Relaxed point defects in La2Ir2Si (C2/c)

Each is one defect in a periodic cell, named by the atoms that it adds and removes. Nearby atoms may have rearranged, and its site needn't be the most stable one. Unless it was free, the lattice is the bulk crystal's, which may come from another functional.

One interstitial F atom (FIr32La32Si16), relaxed in LDA with the lattice free:
81
Lattice="0.0215 -11.4411 0.0276 7.9357 17.1273 7.4392 -27.3681 -34.2494 -7.5076" pbc="T T T"
La -26.173 -39.214 -6.395
Si -22.972 -33.654 -5.602
Si -22.979 -27.963 -5.639
La -24.563 -30.645 -4.888
La -19.748 -33.518 -4.797
La -19.839 -27.699 -4.789
Ir -19.714 -30.689 -3.787
Ir -14.909 -27.817 -3.761
Ir -19.791 -24.934 -3.795
Ir -14.915 -22.133 -3.791
Ir -22.182 -35.042 -3.699
Ir -22.182 -29.341 -3.72
Ir -17.329 -26.475 -3.717
Ir -17.309 -20.87 -3.645
La -17.369 -29.362 -2.657
La -12.511 -20.746 -2.687
La -17.348 -23.663 -2.643
La -12.507 -15.074 -2.64
Si -18.99 -26.329 -1.893
Si -14.105 -23.455 -1.873
Si -19.006 -20.62 -1.878
Si -9.3 -20.625 -1.874
Si -14.156 -17.733 -1.88
Si -9.294 -14.898 -1.874
La -10.906 -12.158 -1.244
La -15.747 -26.505 -1.097
La -15.755 -20.772 -1.104
La -10.931 -17.916 -1.127
La -6.056 -15.085 -1.072
La -6.067 -9.372 -1.116
Ir -15.78 -23.656 -0.071
Ir -11.028 -20.605 -0.109
Ir -15.832 -17.887 -0.068
Ir -6.085 -6.513 -0.054
Ir -18.195 -24.97 0.008
Ir -13.412 -22.013 -0.009
Ir -18.22 -19.223 0.012
Ir -13.372 -16.351 0.036
Ir -10.937 -15.059 -0.027
Ir -8.443 -13.619 0.047
Ir -6.08 -12.221 -0.031
Ir -1.23 -9.358 -0.014
Ir -8.494 -7.857 0.014
Ir -3.628 -4.967 0.028
Ir -1.25 -3.639 -0.013
Ir -3.626 -10.685 0.053
La -13.391 -19.175 1.054
La -8.489 -16.46 1.07
La -13.28 -13.457 1.057
F -10.615 -11.659 1.082
La -8.494 -10.645 1.062
La -3.681 -7.815 1.089
La -3.687 -2.088 1.087
La 1.169 0.763 1.111
Si -10.177 -7.962 1.826
Si -5.301 -5.124 1.84
Si -10.049 -13.909 1.911
Si -5.298 -10.839 1.863
Si -0.419 -7.985 1.877
Si -0.446 -2.269 1.868
La -6.918 -13.548 2.637
La -6.933 -7.824 2.633
La -2.062 -4.965 2.634
La -2.093 0.772 2.627
La 2.781 -2.104 2.659
Ir -2.104 -7.855 3.659
Ir -4.528 -6.522 3.726
Ir -2.112 -2.105 3.65
Ir -4.536 -0.76 3.74
Ir 2.728 0.733 3.709
Ir 2.735 6.448 3.682
Ir 0.348 -3.649 3.766
Ir 0.342 2.078 3.756
La 0.286 -0.812 4.826
La 5.152 2.05 4.85
La 0.311 4.89 4.797
La 5.111 7.774 4.862
Si 3.519 -0.643 5.605
Si 3.518 5.071 5.597
La 6.752 4.889 6.371
La 6.747 10.611 6.364
